Relaxed structures from a DFT study of these cases:
- a single Ru adatom on bare C54-TiSi2(001)
- a 2-atom Ru cluster on bare C54-TiSi2(001)
- a 3-atom Ru cluster on bare C54-TiSi2(001)

They can include metastable forms and reference structures, such as a clean host or a free molecule. Learned potentials proposed many of the starting structures, and made any amorphous part.

A slab (RuSi64Ti32), relaxed in r2SCAN+rVV10 with the first 48 atoms held:
97
Lattice="12.5473 0 0 -1.763 12.492 0 0 0 25" pbc="T T F"
Si 4.962 0.254 2
Ti 2.242 0.781 2
Si 12.07 1.307 2
Si 9.447 1.816 2
Ti 6.727 2.342 2
Si 4.008 2.869 2
Si 1.384 3.377 2
Ti 11.212 3.904 2
Si 8.493 4.43 2
Si 5.869 4.938 2
Ti 3.15 5.465 2
Si 0.43 5.992 2
Si 10.354 6.5 2
Ti 7.634 7.027 2
Si 4.915 7.553 2
Si 2.292 8.062 2
Ti -0.428 8.588 2
Si 9.4 9.115 2
Si 6.776 9.623 2
Ti 4.057 10.15 2
Si 1.338 10.676 2
Si -1.286 11.184 2
Ti 8.542 11.711 2
Si 5.822 12.238 2
Ti 0 0 4.127
Si 9.828 0.527 4.127
Si 7.204 1.035 4.127
Ti 4.485 1.562 4.127
Si 1.765 2.088 4.127
Si 11.689 2.596 4.127
Ti 8.97 3.123 4.127
Si 6.25 3.65 4.127
Si 3.627 4.158 4.127
Ti 0.907 4.684 4.127
Si 10.735 5.211 4.127
Si 8.111 5.719 4.127
Ti 5.392 6.246 4.127
Si 2.673 6.773 4.127
Si 0.049 7.281 4.127
Ti 9.877 7.807 4.127
Si 7.158 8.334 4.127
Si 4.534 8.842 4.127
Ti 1.814 9.369 4.127
Si -0.905 9.896 4.127
Si 9.019 10.404 4.127
Ti 6.299 10.93 4.127
Si 3.58 11.457 4.127
Si 0.956 11.965 4.127
Si 8.057 2.046 6.24
Ti 11.662 6.246 6.244
Ti 3.583 7.846 6.23
Ti 0.02 10.909 6.237
Ti 4.534 12.478 6.224
Si 3.605 0.478 6.258
Si 0.985 0.962 6.333
Ti 10.797 1.522 6.336
Si 5.434 2.537 6.35
Si 0.022 3.666 6.319
Si 9.855 4.182 6.341
Ti 7.143 4.709 6.32
Si 1.918 5.74 6.262
Si 8.87 6.826 6.277
Si 6.269 7.373 6.26
Si 0.841 8.376 6.252
Si 10.81 8.77 6.291
Ti 8.089 9.376 6.251
Si 5.343 9.94 6.271
Si 2.777 10.373 6.276
Si 9.888 11.387 6.26
Si 7.261 11.919 6.253
Ti 2.716 3.137 6.43
Si 4.436 5.274 6.371
Ti 8.715 0.769 8.33
Ru 11.63 5.011 8.336
Si 11.394 0.01 8.384
Si 2.976 1.355 8.438
Ti 0.378 2.299 8.421
Si 7.726 3.104 8.407
Ti 5.213 3.973 8.436
Si 1.427 4.669 8.361
Si 6.461 6.29 8.409
Ti 1.197 7.141 8.375
Si 8.442 8.055 8.394
Ti 5.75 8.723 8.43
Si 3.056 9.02 8.431
Si 0.593 9.72 8.427
Ti 10.378 10.015 8.371
Si 7.655 10.677 8.403
Si 5.12 11.344 8.413
Ti 2.431 11.661 8.417
Si 5.975 1.175 8.488
Si 10.225 3.042 8.523
Ti 8.978 5.438 8.458
Si 3.883 6.652 8.496
Si 10.913 7.37 8.474
Si -0.4 12.018 8.531
Si 2.891 3.338 9.507

A slab (RuSi64Ti32), relaxed in r2SCAN+rVV10 with the first 48 atoms held:
97
Lattice="12.5473 0 0 -1.763 12.492 0 0 0 25" pbc="T T F"
Si 4.962 0.254 2
Ti 2.242 0.781 2
Si 12.07 1.307 2
Si 9.447 1.816 2
Ti 6.727 2.342 2
Si 4.008 2.869 2
Si 1.384 3.377 2
Ti 11.212 3.904 2
Si 8.493 4.43 2
Si 5.869 4.938 2
Ti 3.15 5.465 2
Si 0.43 5.992 2
Si 10.354 6.5 2
Ti 7.634 7.027 2
Si 4.915 7.553 2
Si 2.292 8.062 2
Ti -0.428 8.588 2
Si 9.4 9.115 2
Si 6.776 9.623 2
Ti 4.057 10.15 2
Si 1.338 10.676 2
Si -1.286 11.184 2
Ti 8.542 11.711 2
Si 5.822 12.238 2
Ti 0 0 4.127
Si 9.828 0.527 4.127
Si 7.204 1.035 4.127
Ti 4.485 1.562 4.127
Si 1.765 2.088 4.127
Si 11.689 2.596 4.127
Ti 8.97 3.123 4.127
Si 6.25 3.65 4.127
Si 3.627 4.158 4.127
Ti 0.907 4.684 4.127
Si 10.735 5.211 4.127
Si 8.111 5.719 4.127
Ti 5.392 6.246 4.127
Si 2.673 6.773 4.127
Si 0.049 7.281 4.127
Ti 9.877 7.807 4.127
Si 7.158 8.334 4.127
Si 4.534 8.842 4.127
Ti 1.814 9.369 4.127
Si -0.905 9.896 4.127
Si 9.019 10.404 4.127
Ti 6.299 10.93 4.127
Si 3.58 11.457 4.127
Si 0.956 11.965 4.127
Ti 6.233 0.008 6.232
Ti 2.695 3.124 6.239
Ti 7.197 4.666 6.237
Ti -0.857 6.236 6.231
Si 2.721 10.428 6.247
Si 7.103 11.992 6.25
Si 3.54 0.567 6.258
Si 0.936 1.073 6.266
Ti 10.763 1.578 6.3
Si 8.005 2.129 6.261
Si 5.425 2.552 6.275
Si -0.023 3.688 6.265
Si 9.939 4.106 6.288
Si 4.493 5.143 6.269
Si 1.879 5.679 6.275
Si 8.944 6.749 6.254
Ti 3.641 7.784 6.345
Si 0.929 8.298 6.257
Si 10.814 8.776 6.339
Si 5.336 9.955 6.344
Ti -0.002 10.934 6.338
Si 6.353 7.236 6.354
Ti 8.081 9.368 6.413
Si 9.861 11.539 6.374
Si 8.009 11.288 8.326
Ti 2.026 11.695 8.335
Ti 8.312 0.865 8.415
Si 3.142 1.819 8.391
Ti 0.543 2.518 8.427
Si 7.749 3.442 8.389
Ti 5.032 3.774 8.406
Si 2.363 4.44 8.402
Si -0.359 5.014 8.388
Ti 9.513 5.404 8.376
Si 4.242 6.229 8.412
Ti 1.526 7.01 8.383
Si 9.028 7.847 8.407
Ti 5.645 8.537 8.427
Si 3.045 9.345 8.382
Si 0.516 9.391 8.368
Ti 10.413 10.2 8.429
Si -0.708 12.46 8.428
Ru 11.239 0.638 8.483
Si 5.6 1.082 8.453
Si 10.283 2.889 8.496
Si 6.827 5.875 8.467
Si 11.42 7.357 8.523
Si 4.85 11.29 8.491
Si 7.872 9.381 9.582

A slab (RuSi64Ti32), relaxed in RPBE with the first 48 atoms held:
97
Lattice="12.5473 0 0 -1.763 12.492 0 0 0 25" pbc="T T F"
Si 4.962 0.254 2
Ti 2.242 0.781 2
Si 12.07 1.307 2
Si 9.447 1.816 2
Ti 6.727 2.342 2
Si 4.008 2.869 2
Si 1.384 3.377 2
Ti 11.212 3.904 2
Si 8.493 4.43 2
Si 5.869 4.938 2
Ti 3.15 5.465 2
Si 0.43 5.992 2
Si 10.354 6.5 2
Ti 7.634 7.027 2
Si 4.915 7.553 2
Si 2.292 8.062 2
Ti -0.428 8.588 2
Si 9.4 9.115 2
Si 6.776 9.623 2
Ti 4.057 10.15 2
Si 1.338 10.676 2
Si -1.286 11.184 2
Ti 8.542 11.711 2
Si 5.822 12.238 2
Ti 0 0 4.127
Si 9.828 0.527 4.127
Si 7.204 1.035 4.127
Ti 4.485 1.562 4.127
Si 1.765 2.088 4.127
Si 11.689 2.596 4.127
Ti 8.97 3.123 4.127
Si 6.25 3.65 4.127
Si 3.627 4.158 4.127
Ti 0.907 4.684 4.127
Si 10.735 5.211 4.127
Si 8.111 5.719 4.127
Ti 5.392 6.246 4.127
Si 2.673 6.773 4.127
Si 0.049 7.281 4.127
Ti 9.877 7.807 4.127
Si 7.158 8.334 4.127
Si 4.534 8.842 4.127
Ti 1.814 9.369 4.127
Si -0.905 9.896 4.127
Si 9.019 10.404 4.127
Ti 6.299 10.93 4.127
Si 3.58 11.457 4.127
Si 0.956 11.965 4.127
Si 3.588 0.488 6.292
Si 8.05 2.051 6.284
Si 1.903 5.748 6.287
Ti -0.882 6.248 6.272
Si 8.879 6.817 6.317
Si 6.284 7.353 6.298
Ti 3.589 7.838 6.265
Si 0.844 8.378 6.287
Si 10.805 8.782 6.333
Ti 8.089 9.377 6.286
Si 5.354 9.927 6.312
Si 2.772 10.375 6.309
Ti 0.02 10.917 6.271
Si 9.876 11.411 6.307
Si 7.265 11.925 6.297
Ti 4.531 12.476 6.26
Si 0.979 0.975 6.37
Ti 10.783 1.533 6.356
Si 5.429 2.538 6.376
Si 0.019 3.655 6.355
Si 9.872 4.167 6.393
Ti 7.15 4.698 6.355
Si 4.441 5.263 6.399
Ti 2.722 3.139 6.457
Ti 8.672 0.756 8.425
Si 1.503 4.667 8.425
Ru 11.663 4.974 8.406
Ti 1.197 7.136 8.44
Si 11.385 0.072 8.457
Si 5.93 1.184 8.535
Si 3.143 1.466 8.502
Ti 0.418 2.307 8.526
Si 7.694 3.122 8.473
Ti 5.133 3.939 8.522
Ti 9.006 5.441 8.544
Si 6.458 6.239 8.462
Si 3.865 6.591 8.542
Si 10.944 7.371 8.538
Si 8.452 8.068 8.462
Ti 5.76 8.693 8.505
Si 3.071 9.037 8.476
Si 0.564 9.715 8.481
Ti 10.375 10.038 8.452
Si 7.659 10.665 8.481
Si 5.067 11.302 8.464
Ti 2.398 11.656 8.484
Si 10.225 2.991 8.627
Si -0.363 12.084 8.564
Si 2.837 3.34 9.768

A slab (RuSi64Ti32), relaxed in PBEsol with the first 48 atoms held:
97
Lattice="12.5473 0 0 -1.763 12.492 0 0 0 25" pbc="T T F"
Si 4.962 0.254 2
Ti 2.242 0.781 2
Si 12.07 1.307 2
Si 9.447 1.816 2
Ti 6.727 2.342 2
Si 4.008 2.869 2
Si 1.384 3.377 2
Ti 11.212 3.904 2
Si 8.493 4.43 2
Si 5.869 4.938 2
Ti 3.15 5.465 2
Si 0.43 5.992 2
Si 10.354 6.5 2
Ti 7.634 7.027 2
Si 4.915 7.553 2
Si 2.292 8.062 2
Ti -0.428 8.588 2
Si 9.4 9.115 2
Si 6.776 9.623 2
Ti 4.057 10.15 2
Si 1.338 10.676 2
Si -1.286 11.184 2
Ti 8.542 11.711 2
Si 5.822 12.238 2
Ti 0 0 4.127
Si 9.828 0.527 4.127
Si 7.204 1.035 4.127
Ti 4.485 1.562 4.127
Si 1.765 2.088 4.127
Si 11.689 2.596 4.127
Ti 8.97 3.123 4.127
Si 6.25 3.65 4.127
Si 3.627 4.158 4.127
Ti 0.907 4.684 4.127
Si 10.735 5.211 4.127
Si 8.111 5.719 4.127
Ti 5.392 6.246 4.127
Si 2.673 6.773 4.127
Si 0.049 7.281 4.127
Ti 9.877 7.807 4.127
Si 7.158 8.334 4.127
Si 4.534 8.842 4.127
Ti 1.814 9.369 4.127
Si -0.905 9.896 4.127
Si 9.019 10.404 4.127
Ti 6.299 10.93 4.127
Si 3.58 11.457 4.127
Si 0.956 11.965 4.127
Si 3.61 0.481 6.248
Si 8.064 2.042 6.237
Ti -0.875 6.245 6.234
Ti 3.59 7.839 6.228
Si 0.856 8.37 6.246
Ti 0.018 10.911 6.233
Si 7.247 11.934 6.247
Ti 4.53 12.478 6.223
Si 0.968 0.973 6.324
Ti 10.785 1.53 6.314
Si 5.419 2.547 6.325
Si 0.023 3.657 6.31
Si 9.86 4.172 6.334
Ti 7.154 4.7 6.317
Si 1.912 5.748 6.252
Si 8.889 6.811 6.267
Si 6.269 7.361 6.253
Si 10.801 8.778 6.292
Ti 8.09 9.376 6.257
Si 5.36 9.927 6.268
Si 2.761 10.373 6.269
Si 9.887 11.401 6.262
Ti 2.716 3.14 6.422
Si 4.449 5.255 6.351
Ti 8.649 0.757 8.34
Ru 11.639 4.989 8.32
Si 11.362 0.071 8.376
Si 5.899 1.208 8.44
Si 3.027 1.395 8.421
Ti 0.414 2.313 8.421
Si 7.72 3.118 8.385
Ti 5.203 3.96 8.422
Si 1.432 4.679 8.353
Ti 9.022 5.433 8.447
Si 6.487 6.254 8.382
Ti 1.218 7.139 8.367
Si 8.468 8.027 8.371
Ti 5.773 8.689 8.413
Si 3.089 9.042 8.402
Si 0.557 9.693 8.392
Ti 10.353 10.042 8.367
Si 7.636 10.713 8.376
Si 5.049 11.28 8.376
Ti 2.387 11.652 8.399
Si 10.255 2.99 8.496
Si 3.875 6.595 8.463
Si 10.97 7.372 8.455
Si -0.405 12.044 8.494
Si 2.913 3.379 9.511

A slab (Ru2Si64Ti32), relaxed in r2SCAN+rVV10 with the first 48 atoms held:
98
Lattice="12.5473 0 0 -1.763 12.492 0 0 0 25" pbc="T T F"
Si 4.962 0.254 2
Ti 2.242 0.781 2
Si 12.07 1.307 2
Si 9.447 1.816 2
Ti 6.727 2.342 2
Si 4.008 2.869 2
Si 1.384 3.377 2
Ti 11.212 3.904 2
Si 8.493 4.43 2
Si 5.869 4.938 2
Ti 3.15 5.465 2
Si 0.43 5.992 2
Si 10.354 6.5 2
Ti 7.634 7.027 2
Si 4.915 7.553 2
Si 2.292 8.062 2
Ti -0.428 8.588 2
Si 9.4 9.115 2
Si 6.776 9.623 2
Ti 4.057 10.15 2
Si 1.338 10.676 2
Si -1.286 11.184 2
Ti 8.542 11.711 2
Si 5.822 12.238 2
Ti 0 0 4.127
Si 9.828 0.527 4.127
Si 7.204 1.035 4.127
Ti 4.485 1.562 4.127
Si 1.765 2.088 4.127
Si 11.689 2.596 4.127
Ti 8.97 3.123 4.127
Si 6.25 3.65 4.127
Si 3.627 4.158 4.127
Ti 0.907 4.684 4.127
Si 10.735 5.211 4.127
Si 8.111 5.719 4.127
Ti 5.392 6.246 4.127
Si 2.673 6.773 4.127
Si 0.049 7.281 4.127
Ti 9.877 7.807 4.127
Si 7.158 8.334 4.127
Si 4.534 8.842 4.127
Ti 1.814 9.369 4.127
Si -0.905 9.896 4.127
Si 9.019 10.404 4.127
Ti 6.299 10.93 4.127
Si 3.58 11.457 4.127
Si 0.956 11.965 4.127
Si 0.937 0.951 6.224
Si 0.039 3.562 6.218
Si 9.846 4.167 6.23
Si 10.791 8.851 6.238
Ti 8.062 9.397 6.249
Ti 0.024 10.928 6.238
Si 9.819 11.478 6.246
Ti 4.518 12.489 6.242
Si 3.57 0.582 6.288
Si 8.041 2.043 6.263
Si 5.444 2.535 6.29
Ti 2.661 3.179 6.283
Ti 7.241 4.674 6.332
Si 4.611 5.136 6.266
Si 1.802 5.827 6.251
Si 8.919 6.843 6.274
Si 6.26 7.311 6.307
Si 0.836 8.384 6.294
Si 5.31 9.916 6.297
Si 2.732 10.416 6.275
Si 7.211 11.973 6.277
Ti 10.786 1.584 6.354
Ti -0.867 6.16 6.445
Ti 3.571 7.806 6.382
Ru 3.195 5.171 8.124
Si 11.088 3.638 8.233
Ti 0.715 2.13 8.338
Si 8.334 3.202 8.342
Si 0.895 4.639 8.312
Si 11.293 0.13 8.364
Ti 8.408 0.676 8.438
Si 3.529 2.03 8.398
Ti 9.359 5.529 8.379
Si 6.84 6.249 8.432
Si 11.017 7.753 8.403
Si 8.505 8.109 8.429
Ti 10.197 10.127 8.353
Si 7.552 10.715 8.362
Si 4.849 11.197 8.422
Ti 2.126 11.798 8.38
Si 5.819 1.147 8.49
Ti 5.471 3.974 8.48
Ti 1.178 7.181 8.505
Ti 5.823 8.647 8.462
Si 2.982 9.328 8.473
Si 0.343 9.709 8.461
Si -0.567 11.962 8.546
Si 3.724 7.245 9.091
Si 11.666 5.827 9.458
Ru 5.266 5.812 9.989

A slab (Ru2Si64Ti32), relaxed in RPBE with the first 48 atoms held:
98
Lattice="12.5473 0 0 -1.763 12.492 0 0 0 25" pbc="T T F"
Si 4.962 0.254 2
Ti 2.242 0.781 2
Si 12.07 1.307 2
Si 9.447 1.816 2
Ti 6.727 2.342 2
Si 4.008 2.869 2
Si 1.384 3.377 2
Ti 11.212 3.904 2
Si 8.493 4.43 2
Si 5.869 4.938 2
Ti 3.15 5.465 2
Si 0.43 5.992 2
Si 10.354 6.5 2
Ti 7.634 7.027 2
Si 4.915 7.553 2
Si 2.292 8.062 2
Ti -0.428 8.588 2
Si 9.4 9.115 2
Si 6.776 9.623 2
Ti 4.057 10.15 2
Si 1.338 10.676 2
Si -1.286 11.184 2
Ti 8.542 11.711 2
Si 5.822 12.238 2
Ti 0 0 4.127
Si 9.828 0.527 4.127
Si 7.204 1.035 4.127
Ti 4.485 1.562 4.127
Si 1.765 2.088 4.127
Si 11.689 2.596 4.127
Ti 8.97 3.123 4.127
Si 6.25 3.65 4.127
Si 3.627 4.158 4.127
Ti 0.907 4.684 4.127
Si 10.735 5.211 4.127
Si 8.111 5.719 4.127
Ti 5.392 6.246 4.127
Si 2.673 6.773 4.127
Si 0.049 7.281 4.127
Ti 9.877 7.807 4.127
Si 7.158 8.334 4.127
Si 4.534 8.842 4.127
Ti 1.814 9.369 4.127
Si -0.905 9.896 4.127
Si 9.019 10.404 4.127
Ti 6.299 10.93 4.127
Si 3.58 11.457 4.127
Si 0.956 11.965 4.127
Ti 6.281 -0.001 6.282
Si 3.567 0.598 6.334
Si 0.94 0.96 6.264
Si 8.052 2.038 6.303
Si 5.457 2.546 6.328
Ti 2.65 3.174 6.28
Si 0.006 3.573 6.266
Si 9.864 4.159 6.28
Si 4.603 5.149 6.323
Si 1.806 5.815 6.292
Si 8.917 6.847 6.319
Si 6.258 7.313 6.348
Si 0.835 8.385 6.335
Si 10.796 8.852 6.28
Ti 8.064 9.393 6.266
Si 5.312 9.913 6.334
Si 2.732 10.413 6.319
Ti 0.025 10.933 6.273
Si 9.822 11.477 6.286
Si 7.215 11.962 6.318
Ti 10.782 1.573 6.365
Ti 7.237 4.677 6.37
Ti 3.571 7.798 6.419
Ti 11.671 6.177 6.48
Ru 3.156 5.061 8.203
Si 11.274 0.15 8.43
Ti 0.706 2.153 8.415
Si 8.242 3.201 8.424
Si 10.988 3.539 8.378
Si 0.797 4.662 8.38
Ti 10.226 10.147 8.431
Si 7.575 10.67 8.436
Ti 8.433 0.673 8.51
Si 5.818 1.201 8.525
Si 3.5 2.117 8.473
Ti 9.339 5.52 8.459
Si 6.838 6.267 8.511
Si 11.017 7.753 8.48
Si 8.488 8.166 8.512
Ti 5.806 8.651 8.543
Si 2.994 9.305 8.545
Si 0.373 9.735 8.533
Si 4.869 11.204 8.494
Ti 2.151 11.815 8.459
Ti 5.495 3.997 8.583
Ti 1.173 7.177 8.582
Si -0.536 12.012 8.586
Si 3.721 7.177 9.157
Si 11.63 5.837 9.618
Ru 5.306 5.823 10.143

A slab (Ru2Si64Ti32), relaxed in PBEsol with the first 48 atoms held:
98
Lattice="12.5473 0 0 -1.763 12.492 0 0 0 25" pbc="T T F"
Si 4.962 0.254 2
Ti 2.242 0.781 2
Si 12.07 1.307 2
Si 9.447 1.816 2
Ti 6.727 2.342 2
Si 4.008 2.869 2
Si 1.384 3.377 2
Ti 11.212 3.904 2
Si 8.493 4.43 2
Si 5.869 4.938 2
Ti 3.15 5.465 2
Si 0.43 5.992 2
Si 10.354 6.5 2
Ti 7.634 7.027 2
Si 4.915 7.553 2
Si 2.292 8.062 2
Ti -0.428 8.588 2
Si 9.4 9.115 2
Si 6.776 9.623 2
Ti 4.057 10.15 2
Si 1.338 10.676 2
Si -1.286 11.184 2
Ti 8.542 11.711 2
Si 5.822 12.238 2
Ti 0 0 4.127
Si 9.828 0.527 4.127
Si 7.204 1.035 4.127
Ti 4.485 1.562 4.127
Si 1.765 2.088 4.127
Si 11.689 2.596 4.127
Ti 8.97 3.123 4.127
Si 6.25 3.65 4.127
Si 3.627 4.158 4.127
Ti 0.907 4.684 4.127
Si 10.735 5.211 4.127
Si 8.111 5.719 4.127
Ti 5.392 6.246 4.127
Si 2.673 6.773 4.127
Si 0.049 7.281 4.127
Ti 9.877 7.807 4.127
Si 7.158 8.334 4.127
Si 4.534 8.842 4.127
Ti 1.814 9.369 4.127
Si -0.905 9.896 4.127
Si 9.019 10.404 4.127
Ti 6.299 10.93 4.127
Si 3.58 11.457 4.127
Si 0.956 11.965 4.127
Ti 6.267 0.005 6.235
Si 9.902 4.148 6.243
Si 4.582 5.133 6.226
Si 8.953 6.779 6.234
Si 2.719 10.426 6.246
Ti 0.007 10.94 6.235
Si 9.862 11.434 6.249
Si 3.541 0.557 6.253
Si 0.936 1.012 6.27
Ti 10.763 1.542 6.293
Si 8.043 2.091 6.269
Si 5.414 2.569 6.284
Ti 2.691 3.146 6.333
Si -0.012 3.646 6.302
Ti 7.224 4.658 6.271
Si 1.764 5.766 6.276
Ti 11.658 6.243 6.302
Si 6.285 7.249 6.299
Si 0.884 8.373 6.298
Si 10.797 8.846 6.253
Ti 8.062 9.384 6.276
Si 5.358 9.921 6.306
Si 7.213 11.97 6.263
Ti 3.605 7.819 6.366
Ru 3.287 5.596 8.12
Si 11.183 0.065 8.35
Si 8.547 7.956 8.335
Ti 8.549 0.795 8.395
Si 5.89 1.245 8.407
Si 3.146 1.703 8.414
Ti 0.293 2.205 8.403
Si 10.256 2.999 8.355
Si 7.707 3.319 8.399
Si -0.381 4.824 8.431
Ti 9.447 5.475 8.351
Si 6.843 6.024 8.401
Si 11.066 7.632 8.356
Ti 5.838 8.558 8.412
Si 3.071 9.362 8.431
Si 0.455 9.737 8.42
Ti 10.27 10.112 8.386
Si 7.497 10.757 8.383
Si 4.938 11.254 8.425
Ti 2.25 11.763 8.38
Si -0.469 12.199 8.379
Ti 5.035 3.846 8.502
Ti 1.19 7.067 8.456
Si 2.074 3.84 8.918
Si 3.67 7.454 9.517
Ru 5.241 5.765 9.93

A slab (Ru3Si64Ti32), relaxed in r2SCAN+rVV10 with the first 48 atoms held:
99
Lattice="12.5473 0 0 -1.763 12.492 0 0 0 25" pbc="T T F"
Si 4.962 0.254 2
Ti 2.242 0.781 2
Si 12.07 1.307 2
Si 9.447 1.816 2
Ti 6.727 2.342 2
Si 4.008 2.869 2
Si 1.384 3.377 2
Ti 11.212 3.904 2
Si 8.493 4.43 2
Si 5.869 4.938 2
Ti 3.15 5.465 2
Si 0.43 5.992 2
Si 10.354 6.5 2
Ti 7.634 7.027 2
Si 4.915 7.553 2
Si 2.292 8.062 2
Ti -0.428 8.588 2
Si 9.4 9.115 2
Si 6.776 9.623 2
Ti 4.057 10.15 2
Si 1.338 10.676 2
Si -1.286 11.184 2
Ti 8.542 11.711 2
Si 5.822 12.238 2
Ti 0 0 4.127
Si 9.828 0.527 4.127
Si 7.204 1.035 4.127
Ti 4.485 1.562 4.127
Si 1.765 2.088 4.127
Si 11.689 2.596 4.127
Ti 8.97 3.123 4.127
Si 6.25 3.65 4.127
Si 3.627 4.158 4.127
Ti 0.907 4.684 4.127
Si 10.735 5.211 4.127
Si 8.111 5.719 4.127
Ti 5.392 6.246 4.127
Si 2.673 6.773 4.127
Si 0.049 7.281 4.127
Ti 9.877 7.807 4.127
Si 7.158 8.334 4.127
Si 4.534 8.842 4.127
Ti 1.814 9.369 4.127
Si -0.905 9.896 4.127
Si 9.019 10.404 4.127
Ti 6.299 10.93 4.127
Si 3.58 11.457 4.127
Si 0.956 11.965 4.127
Si 3.606 0.485 6.241
Si 4.544 5.061 6.233
Si 1.74 5.872 6.232
Si 10.816 8.841 6.238
Ti 8.073 9.38 6.242
Si 2.767 10.396 6.249
Ti 0.024 10.931 6.205
Si 9.857 11.427 6.228
Si 0.96 0.978 6.279
Ti 10.774 1.552 6.313
Si 8.073 2.068 6.253
Si 5.416 2.529 6.271
Si -0.064 3.654 6.277
Si 9.902 4.193 6.309
Ti 7.177 4.681 6.339
Si 8.888 6.828 6.307
Si 6.349 7.305 6.284
Si 0.88 8.391 6.302
Si 5.358 9.907 6.287
Si 7.258 11.925 6.276
Ti 4.544 12.468 6.26
Ti 2.67 3.123 6.365
Ti 11.654 6.242 6.395
Ti 3.633 7.78 6.394
Ru 3.127 5.425 8.101
Si 11.279 0.053 8.328
Si 2.893 1.38 8.32
Si 0.831 4.689 8.33
Si 5.561 6.122 8.282
Ti 8.681 0.776 8.373
Ti 0.336 2.216 8.408
Si 7.783 3.177 8.364
Ti 9.194 5.522 8.393
Si 11.024 7.765 8.4
Si 3.169 9.36 8.406
Si 0.458 9.77 8.413
Ti 10.349 10.159 8.364
Si 7.725 10.669 8.414
Si 5.092 11.211 8.432
Ti 2.333 11.738 8.442
Si -0.49 12.079 8.446
Si 6.112 1.126 8.534
Si 10.296 3.133 8.467
Ti 4.915 3.56 8.48
Ti 1.211 7.245 8.53
Si 8.534 8.224 8.521
Ti 5.912 8.679 8.457
Si 11.547 5.737 9.318
Ru 2.472 3.26 9.394
Si 3.769 7.361 9.358
Ru 4.433 1.462 10.007

A slab (Ru3Si64Ti32), relaxed in RPBE with the first 48 atoms held:
99
Lattice="12.5473 0 0 -1.763 12.492 0 0 0 25" pbc="T T F"
Si 4.962 0.254 2
Ti 2.242 0.781 2
Si 12.07 1.307 2
Si 9.447 1.816 2
Ti 6.727 2.342 2
Si 4.008 2.869 2
Si 1.384 3.377 2
Ti 11.212 3.904 2
Si 8.493 4.43 2
Si 5.869 4.938 2
Ti 3.15 5.465 2
Si 0.43 5.992 2
Si 10.354 6.5 2
Ti 7.634 7.027 2
Si 4.915 7.553 2
Si 2.292 8.062 2
Ti -0.428 8.588 2
Si 9.4 9.115 2
Si 6.776 9.623 2
Ti 4.057 10.15 2
Si 1.338 10.676 2
Si -1.286 11.184 2
Ti 8.542 11.711 2
Si 5.822 12.238 2
Ti 0 0 4.127
Si 9.828 0.527 4.127
Si 7.204 1.035 4.127
Ti 4.485 1.562 4.127
Si 1.765 2.088 4.127
Si 11.689 2.596 4.127
Ti 8.97 3.123 4.127
Si 6.25 3.65 4.127
Si 3.627 4.158 4.127
Ti 0.907 4.684 4.127
Si 10.735 5.211 4.127
Si 8.111 5.719 4.127
Ti 5.392 6.246 4.127
Si 2.673 6.773 4.127
Si 0.049 7.281 4.127
Ti 9.877 7.807 4.127
Si 7.158 8.334 4.127
Si 4.534 8.842 4.127
Ti 1.814 9.369 4.127
Si -0.905 9.896 4.127
Si 9.019 10.404 4.127
Ti 6.299 10.93 4.127
Si 3.58 11.457 4.127
Si 0.956 11.965 4.127
Ti 0.026 10.933 6.24
Si 3.599 0.493 6.286
Si 0.957 0.98 6.315
Ti 10.77 1.553 6.335
Si 8.066 2.071 6.29
Si 5.413 2.532 6.317
Si -0.067 3.648 6.314
Si 9.898 4.192 6.343
Si 4.543 5.078 6.271
Si 1.75 5.862 6.264
Si 8.894 6.825 6.331
Si 6.347 7.302 6.323
Si 0.882 8.389 6.343
Si 10.816 8.838 6.277
Ti 8.074 9.38 6.271
Si 5.36 9.905 6.325
Si 2.769 10.392 6.288
Si 9.855 11.433 6.269
Si 7.256 11.926 6.313
Ti 4.541 12.472 6.296
Ti 2.668 3.128 6.402
Ti 7.179 4.678 6.36
Ti 11.654 6.236 6.434
Ti 3.63 7.778 6.428
Ru 3.128 5.425 8.175
Si 11.269 0.071 8.4
Ti 8.684 0.779 8.448
Si 2.927 1.415 8.407
Si 7.78 3.191 8.427
Si 0.813 4.683 8.398
Si 5.608 6.111 8.37
Ti 10.351 10.158 8.437
Ti 0.33 2.207 8.493
Si 10.323 3.147 8.533
Ti 9.158 5.528 8.456
Si 11.012 7.741 8.467
Ti 5.917 8.678 8.536
Si 3.146 9.338 8.473
Si 0.465 9.775 8.484
Si 7.72 10.663 8.48
Si 5.094 11.212 8.497
Ti 2.337 11.737 8.52
Si -0.477 12.09 8.505
Si 6.113 1.139 8.595
Ti 4.919 3.566 8.57
Ti 1.205 7.245 8.612
Si 8.521 8.212 8.577
Si 11.517 5.707 9.442
Ru 2.451 3.274 9.541
Si 3.78 7.348 9.485
Ru 4.462 1.441 10.132
